Relaxed structures: P4/mbm V3B2(100) on Pn-3m SiC2N4(100)

5 cells of V3B2(100) on 2 of SiC2N4(100), with [01-1] along [010]; the film is strained by +4.2% and −1.1% in the plane and −0.3% along its normal. The learned potential PET-MAD placed the film on the substrate, for up to three pairs of terminations. DFT then relaxed up to 6 Å on each side of the interface, with the rest of the substrate held and the rest of the film rigid, and the same atoms of each slab alone.

The interface (40 B, 24 C, 48 N, 12 Si and 60 V atoms), relaxed in r2SCAN+rVV10:
184
Lattice="6.6394 0 0 0 13.2788 0 0 0 43.2" pbc="T T F"
N 6.25 0.354 6.686
N 6.25 6.994 6.686
C 5.962 1.147 7.496
C 5.962 7.787 7.496
N 5.722 2.094 8.365
N 5.722 8.734 8.365
Si 4.474 2.384 9.316
Si 4.474 9.023 9.316
N 3.151 1.415 9.547
N 3.151 8.054 9.547
C 2.099 1.264 10.139
C 2.099 7.904 10.139
N 4.364 3.817 10.175
N 4.364 10.457 10.175
C 5.108 4.778 10.319
C 5.108 11.418 10.319
N 5.747 5.762 10.504
N 5.747 12.401 10.504
N 1.057 1.089 10.694
N 1.057 7.728 10.694
Si 0.055 0.045 11.575
Si 0.055 6.684 11.575
N 5.674 0.966 12.505
N 0.966 5.674 12.505
N 5.674 7.605 12.505
N 0.966 12.313 12.505
C 4.98 1.66 13.199
C 1.66 4.98 13.199
C 4.98 8.299 13.199
C 1.66 11.619 13.199
N 4.286 2.354 13.892
N 2.354 4.286 13.892
N 4.286 8.993 13.892
N 2.354 10.925 13.892
Si 3.32 3.32 14.858
Si 3.32 9.959 14.858
N 2.354 2.354 15.824
N 4.286 4.286 15.824
N 2.354 8.993 15.824
N 4.286 10.925 15.824
C 1.66 1.66 16.518
C 4.98 4.98 16.518
C 1.66 8.299 16.518
C 4.98 11.619 16.518
N 0.966 0.966 17.212
N 5.674 5.674 17.212
N 0.966 7.605 17.212
N 5.674 12.313 17.212
Si 0 0 18.178
Si 0 6.639 18.178
N 5.674 0.966 19.144
N 0.966 5.674 19.144
N 5.674 7.605 19.144
N 0.966 12.313 19.144
C 4.98 1.66 19.838
C 1.66 4.98 19.838
C 4.98 8.299 19.838
C 1.66 11.619 19.838
N 4.286 2.354 20.532
N 2.354 4.286 20.532
N 4.286 8.993 20.532
N 2.354 10.925 20.532
Si 3.14 3.139 21.457
Si 3.366 10.002 21.5
N 2.029 2.011 22.108
N 4.339 11.043 22.407
N 2.465 9.03 22.539
C 1.502 8.325 22.734
N 3.839 3.94 22.774
C 4.404 5.022 22.787
N 4.95 6.095 22.845
N 0.539 7.635 22.94
C 4.812 11.955 23.035
C 1.506 1.548 23.079
N 0.678 5.015 23.672
N 5.269 12.885 23.681
N 1.028 11.617 23.777
Si 6.269 6.544 23.892
N 0.97 1.102 24.092
C 1.369 4.32 24.36
C 1.841 11.025 24.465
Si 0.096 12.904 24.649
N 1.921 3.55 25.189
N 2.662 10.442 25.189
V 1.523 1.634 26.12
V 4.221 9.734 26.241
V 0.217 4.46 26.267
V 5.655 7.076 26.264
V 2.921 12.32 26.265
B 3.559 1.081 26.649
B 2.369 3.78 26.604
B 0.987 6.42 26.696
B 6.25 9.078 26.66
B 4.99 11.721 26.666
V 5.732 2.164 27.078
V 4.471 4.872 27.102
V 3.111 7.45 27.079
V 1.791 10.136 27.104
V 0.403 12.79 27.083
B 2.433 0.507 27.833
B 1.154 3.161 27.781
B 6.47 5.849 27.875
B 5.119 8.514 27.856
B 3.817 11.153 27.873
V 3.383 2.631 28.155
V 2.071 5.299 28.186
V 0.753 7.978 28.187
V 6.054 10.609 28.189
V 4.687 13.27 28.187
V 6.02 3.955 28.946
V 0.681 1.301 28.957
V 4.688 6.609 28.964
V 3.362 9.265 28.965
V 2.027 11.921 28.976
B 5.172 1.885 29.334
B 3.857 4.528 29.342
B 2.536 7.197 29.345
B 1.202 9.855 29.352
B 6.5 12.499 29.36
V 3.093 0.841 29.997
V 1.767 3.487 29.978
V 0.455 6.151 30.012
V 5.762 8.809 30.005
V 4.425 11.465 30.013
B 6.34 2.462 30.611
B 5.021 5.112 30.616
B 3.689 7.771 30.62
B 2.363 10.427 30.62
B 1.026 13.087 30.614
V 5.48 0.375 31.005
V 4.154 3.026 30.999
V 2.832 5.683 31.005
V 1.505 8.342 31.01
V 0.173 10.998 31.016
V 1.502 1.7 31.809
V 0.174 4.356 31.809
V 5.486 7.011 31.809
V 4.158 9.667 31.809
V 2.83 12.323 31.809
B 3.685 1.132 32.2
B 2.358 3.788 32.2
B 1.03 6.444 32.2
B 6.341 9.1 32.2
B 5.013 11.755 32.2
V 5.755 2.167 32.807
V 4.427 4.822 32.807
V 3.099 7.478 32.807
V 1.772 10.134 32.807
V 0.444 12.79 32.807
B 2.519 0.55 33.475
B 1.191 3.206 33.475
B 6.503 5.862 33.475
B 5.175 8.517 33.475
B 3.847 11.173 33.475
V 3.353 2.626 33.855
V 2.025 5.282 33.855
V 0.698 7.937 33.855
V 6.009 10.593 33.855
V 4.681 13.249 33.855
V 0.724 1.313 34.621
V 6.035 3.969 34.621
V 4.707 6.624 34.621
V 3.379 9.28 34.621
V 2.051 11.936 34.621
B 5.119 1.85 34.977
B 3.791 4.506 34.977
B 2.464 7.162 34.977
B 1.136 9.818 34.977
B 6.447 12.473 34.977
V 3.095 0.835 35.763
V 1.767 3.49 35.763
V 0.439 6.146 35.763
V 5.75 8.802 35.763
V 4.422 11.457 35.763
B 6.26 2.421 36.147
B 4.932 5.077 36.147
B 3.604 7.733 36.147
B 2.276 10.388 36.147
B 0.948 13.044 36.147
V 5.606 0.433 36.528
V 4.279 3.089 36.528
V 2.951 5.744 36.528
V 1.623 8.4 36.528
V 0.295 11.056 36.528

The strained slab of P4/mbm V3B2(100) alone (40 B and 60 V atoms), relaxed in r2SCAN+rVV10:
100
Lattice="6.6394 0 0 0 13.2788 0 0 0 24" pbc="T T F"
V 1.561 1.72 6.872
V 0.234 4.376 6.872
V 5.545 7.032 6.872
V 4.217 9.688 6.872
V 2.889 12.343 6.872
B 3.565 1.062 7.243
B 2.236 3.718 7.245
B 0.909 6.374 7.244
B 6.22 9.029 7.244
B 4.892 11.685 7.244
V 5.744 2.153 7.65
V 4.417 4.809 7.65
V 3.088 7.465 7.65
V 1.761 10.121 7.65
V 0.433 12.777 7.65
B 2.436 0.497 8.442
B 1.108 3.153 8.442
B 6.42 5.809 8.442
B 5.092 8.465 8.442
B 3.764 11.12 8.442
V 3.371 2.625 8.772
V 2.043 5.281 8.772
V 0.715 7.936 8.772
V 6.027 10.592 8.772
V 4.699 13.248 8.772
V 0.682 1.28 9.555
V 5.994 3.936 9.555
V 4.666 6.591 9.555
V 3.338 9.247 9.555
V 2.01 11.903 9.555
B 5.17 1.865 9.931
B 3.842 4.521 9.931
B 2.514 7.177 9.931
B 1.186 9.833 9.931
B 6.497 12.488 9.931
V 3.088 0.823 10.591
V 1.76 3.479 10.591
V 0.433 6.135 10.591
V 5.744 8.79 10.591
V 4.416 11.446 10.591
B 6.329 2.443 11.206
B 5.001 5.099 11.206
B 3.673 7.754 11.206
B 2.345 10.41 11.206
B 1.017 13.066 11.206
V 5.471 0.356 11.595
V 4.143 3.012 11.595
V 2.815 5.668 11.595
V 1.488 8.323 11.595
V 0.16 10.979 11.595
V 1.489 1.684 12.399
V 0.161 4.34 12.399
V 5.473 6.995 12.399
V 4.145 9.651 12.399
V 2.817 12.307 12.399
B 3.672 1.116 12.791
B 2.345 3.772 12.791
B 1.017 6.428 12.791
B 6.328 9.084 12.791
B 5 11.739 12.791
V 5.742 2.15 13.397
V 4.414 4.806 13.397
V 3.087 7.462 13.397
V 1.759 10.118 13.397
V 0.431 12.773 13.397
B 2.506 0.534 14.065
B 1.178 3.19 14.065
B 6.49 5.846 14.065
B 5.162 8.501 14.065
B 3.834 11.157 14.065
V 3.34 2.61 14.445
V 2.013 5.265 14.445
V 0.685 7.921 14.445
V 5.996 10.577 14.445
V 4.668 13.233 14.445
V 0.711 1.297 15.211
V 6.022 3.952 15.211
V 4.694 6.608 15.211
V 3.367 9.264 15.211
V 2.039 11.92 15.211
B 5.107 1.834 15.568
B 3.779 4.49 15.568
B 2.451 7.146 15.568
B 1.123 9.801 15.568
B 6.434 12.457 15.568
V 3.082 0.818 16.353
V 1.754 3.474 16.353
V 0.426 6.13 16.353
V 5.738 8.786 16.353
V 4.41 11.441 16.353
B 6.247 2.405 16.737
B 4.919 5.061 16.737
B 3.591 7.716 16.737
B 2.263 10.372 16.737
B 0.935 13.028 16.737
V 5.594 0.417 17.118
V 4.266 3.073 17.118
V 2.938 5.728 17.118
V 1.61 8.384 17.118
V 0.282 11.04 17.118
